Relaxed surfaces of BaGa2Si4 (Cmc21)

Miller indices refer to the conventional cell with roughly a = 4.1 Å, b = 11.1 Å, c = 13.1 Å. A slab's termination, or an adsorbate's site, needn't be the most stable one. Unless it was free, the lattice is the bulk crystal's, which may come from another functional.

A (001) slab (2 Ba, 4 Ga and 8 Si atoms), relaxed in r2SCAN with the first 5 atoms held:
14
Lattice="4.1221 0 0 2.0611 5.541 0 0 0 27.6246" pbc="T T F"
Si 2.061 0.772 11.922
Ba 4.122 3.176 13.171
Ga 2.061 0.708 14.454
Si 2.061 5.185 15.301
Si 2.061 2.828 15.79
Ga 4.122 4.867 8.314
Si 4.122 0.438 8.723
Si 4.122 2.686 9.227
Ga 2.061 2.86 10.504
Si 2.061 5.293 11.064
Ga 4.122 2.703 17.029
Si 4.122 0.186 17.632
Si 4.122 4.771 18.635
Ba 2.061 2.406 19.439

A (001) slab (4 Ba, 8 Ga and 16 Si atoms), relaxed in r2SCAN with the first 10 atoms held:
28
Lattice="5.9119 0 0 -2.8742 7.727 0 0 0 28.9078" pbc="T T F"
Si 0.225 0.084 12.338
Si -1.212 3.947 12.338
Si 4.47 1.663 13.206
Si 3.033 5.526 13.206
Ba 1.498 2.756 14.454
Ba 0.061 6.62 14.454
Ga 4.53 1.685 15.737
Ga 3.093 5.549 15.737
Si 0.333 0.124 16.584
Si -1.104 3.988 16.584
Ba 2.957 1.159 8.114
Ga -0.018 2.336 8.876
Ga -1.582 6.027 9.63
Si 5.559 0.037 9.992
Si 4.095 3.67 10.042
Si 1.858 2.943 10.457
Si 0.59 6.764 10.466
Ga 2.513 0.937 11.742
Ga 1.084 4.795 11.784
Si 2.548 0.934 17.032
Si 1.107 4.822 17.102
Ga 2.029 2.868 18.373
Ga 0.458 6.848 18.411
Si 4.246 3.831 18.91
Si 2.801 7.62 18.912
Si -0.001 2.195 19.591
Si -1.436 6.104 19.902
Ba 1.492 4.956 20.764

A (010) slab (4 Ba, 8 Ga and 16 Si atoms), relaxed in r2SCAN:
28
Lattice="4.1221 0 0 0 13.1078 0 0 0 27.0576" pbc="T T F"
Si 2.061 7.421 7.93
Ga 0 6.201 8.351
Ba 0 9.871 8.443
Si 0 4.48 10.091
Ga 0 2.082 10.242
Si 2.061 11.824 10.329
Si 2.061 7.625 10.363
Si 2.061 1.02 10.941
Si 2.061 5.346 11.096
Ga 0 8.52 11.48
Si 0 11.089 11.491
Ba 0 3.373 13.311
Si 2.061 0.672 13.383
Ga 2.061 5.962 13.502
Ga 0 12.515 13.555
Si 0 7.226 13.675
Ba 2.061 9.927 13.746
Ga 2.061 1.966 15.578
Si 2.061 4.536 15.567
Si 0 11.9 15.961
Si 0 7.574 16.117
Si 0 1.071 16.695
Si 0 5.27 16.728
Ga 2.061 8.636 16.816
Si 2.061 11.034 16.967
Ba 2.061 3.317 18.614
Ga 2.061 12.755 18.707
Si 0 0.868 19.127

A (112) slab (8 Ba, 16 Ga and 32 Si atoms), relaxed in r2SCAN with the first 21 atoms held:
56
Lattice="5.9119 0 0 2.8742 15.2158 0 0 0 29.3653" pbc="T T F"
Si 0.495 1.619 12.544
Si 3.033 4.57 12.826
Si 2.704 0.78 13.003
Ba 2.977 13.535 12.982
Si 4.808 8.262 13.217
Ga 1.96 10.315 13.197
Si 5.917 11.904 13.29
Ga 3.093 6.739 14.131
Si 7.018 8.266 14.173
Si 4.25 10.355 14.21
Si 3.263 2.662 14.354
Ba 5.973 5.09 14.403
Ga 5.857 14.097 14.557
Ga 5.552 1.757 14.809
Si 7.844 14.872 15.872
Si 1.596 2.608 16.155
Ba 7.452 11.573 16.31
Si 4.141 14.034 16.331
Si 3.371 6.3 16.545
Ga 6.435 8.353 16.526
Si 4.48 9.942 16.619
Ga 5.963 4.317 8.698
Si 2.452 4.275 9.292
Ba 1.538 0.462 9.526
Si 4.207 6.07 9.512
Si 4.284 2.772 9.731
Si 6.143 10.195 9.668
Si 7.278 13.808 9.925
Ga 3.275 12.306 10.051
Ga 4.397 8.773 10.731
Si 2.384 10.195 10.729
Si 5.682 12.236 10.822
Ba 7.236 7.165 10.914
Ga 4.443 0.733 11.209
Si 4.754 4.54 11.233
Ga 1.185 3.736 11.467
Ga 1.632 4.773 17.47
Si 2.813 8.42 17.471
Ba 4.425 3.143 17.625
Si 5.627 6.328 17.579
Si 1.791 0.733 17.657
Ga 4.465 12.128 17.863
Ga 6.957 15.036 18.131
Si 6.417 12.925 19.291
Si 6.026 0.741 19.395
Si 2.731 12.158 19.646
Si 2.829 8.091 19.841
Si 7.024 6.474 19.894
Ba 5.757 9.643 19.886
Si 1.919 4.26 19.97
Ga 4.622 6.421 20.102
Ga 5.942 2.908 20.465
Si 4.067 4.256 20.905
Si 2.842 14.228 21.012
Ba 3.015 0.864 21.128
Ga 4.705 12.708 21.11

A (100) slab (10 Ba, 20 Ga and 40 Si atoms), relaxed in r2SCAN:
70
Lattice="11.0821 0 0 0 13.1078 0 0 0 24.0442" pbc="T T F"
Ba 3.046 3.748 7.597
Ba 8.036 10.302 7.597
Si 8.195 0.611 7.699
Si 2.887 7.165 7.699
Si 10.857 5.164 7.777
Si 0.226 11.718 7.777
Si 6.356 4.587 7.933
Si 4.726 11.141 7.933
Ga 8.468 5.728 8.108
Ga 2.614 12.282 8.108
Ga 6.461 2.216 8.194
Ga 4.621 8.77 8.194
Si 10.412 0.712 8.337
Si 0.67 7.266 8.337
Si 2.827 0.782 9.891
Si 5.167 1.169 9.938
Ga 0.74 2.056 9.913
Si 0.706 4.622 9.94
Si 5.339 5.398 9.939
Ga 2.863 6.042 9.923
Si 8.255 7.336 9.891
Si 5.915 7.723 9.938
Ga 10.342 8.61 9.913
Si 10.376 11.176 9.94
Si 5.743 11.952 9.939
Ga 8.219 12.596 9.923
Ba 8.857 3.214 10.029
Ba 2.225 9.768 10.029
Si 8.377 0.678 12.022
Si 10.762 1.165 12.022
Ga 6.258 2.053 12.022
Ba 3.15 3.396 12.022
Si 6.306 4.582 12.022
Si 10.826 5.427 12.022
Ga 8.378 6.037 12.022
Si 2.705 7.232 12.022
Si 0.32 7.719 12.022
Ga 4.824 8.606 12.022
Ba 7.932 9.95 12.022
Si 4.777 11.136 12.022
Si 0.256 11.981 12.022
Ga 2.704 12.591 12.022
Ba 8.857 3.214 14.015
Ba 2.225 9.768 14.015
Si 5.167 1.169 14.106
Ga 0.74 2.056 14.131
Si 0.706 4.622 14.105
Si 5.339 5.398 14.106
Ga 2.863 6.042 14.121
Si 5.915 7.723 14.106
Ga 10.342 8.61 14.131
Si 10.376 11.176 14.105
Si 5.743 11.952 14.106
Ga 8.219 12.596 14.121
Si 2.827 0.782 14.153
Si 8.255 7.336 14.153
Si 10.412 0.712 15.708
Si 0.67 7.266 15.708
Ga 6.461 2.216 15.85
Ga 4.621 8.77 15.85
Ga 8.468 5.728 15.936
Ga 2.614 12.282 15.936
Si 6.356 4.587 16.112
Si 4.726 11.141 16.112
Si 8.195 0.611 16.345
Si 10.857 5.164 16.267
Si 2.887 7.165 16.345
Si 0.226 11.718 16.267
Ba 3.046 3.748 16.447
Ba 8.036 10.302 16.447
